Crystal record: MnCu2Pt2Pd4 (Imm2)

This crystal was derived from FePt4Pd4 (I4/mmm; itself a constructed crystal) by replacing 50% of the Pt by Cu in an ordered pattern, then replacing Fe by Mn.

How was it computed?
VASP relaxed the cell in PBEsol, with PBE PAW potentials (Mn_pv, Cu, Pd, Pt), a 500 eV cutoff, Gaussian smearing of 0.1 eV. That geometry also served for r2SCAN (GPAW). A copy was also relaxed with the machine-learned potential PET-OMat-S.

Computing times, on virtual CPUs of a shared Intel Xeon server
Method | k-points | One run
PBEsol (VASP) | 10×10×10 | not given
r2SCAN (GPAW) | 10×10×10 | 49 min on 8 CPUs
mBEEF (VASP) | 10×10×10 | not given
PET-OMat-S | n/a | under 1 s on 1 CPU
One run is the wall time to compute the 9-atom cell from scratch, at fixed geometry with those k-points, plus any analysis of its bands, orbitals and charges, which differs between methods.

The formation energy's elemental references include antiferromagnetic fcc Mn. The density of states is a broadened average over interpolated bands, and can be 20% or more from the value at the Fermi level itself. The spins were started parallel, and another order may lie lower.

Where are the atoms?
data_MnCu2Pt2Pd4
_symmetry_space_group_name_H-M 'Imm2'
_symmetry_Int_Tables_number 44
_cell_length_a 3.832
_cell_length_b 8.093
_cell_length_c 8.045
_cell_angle_alpha 90
_cell_angle_beta 90
_cell_angle_gamma 90
loop_
_atom_site_label
_atom_site_fract_x
_atom_site_fract_y
_atom_site_fract_z
Mn1 0 0 0.0027
Pd1 0 0.3284 0.9987
Pd2 0 0 0.3329
Pd3 0 0 0.6813
Cu1 0 0.3346 0.332
Pt1 0 0.3338 0.6609

What is known of its stability?
At 0 K, PET-OMat-S finds no imaginary vibration in a supercell of 72 atoms.

What does the calculation predict?
Property | PBEsol | PET-OMat-S | r2SCAN
Formation energy (eV/atom) | −0.150 | −0.177 | n/a
Spin moment per atom (μB) | 0.48 | n/a | 0.52
Volume per atom (Å³) | 13.86 | 14.52 | n/a
Bulk modulus (GPa) | n/a | 140 | n/a
Density of states at E_F (states/eV per atom) | 0.71 | n/a | 0.60

It has no band gap in PBEsol, and the states at the Fermi level are mainly Pd d and Pt d.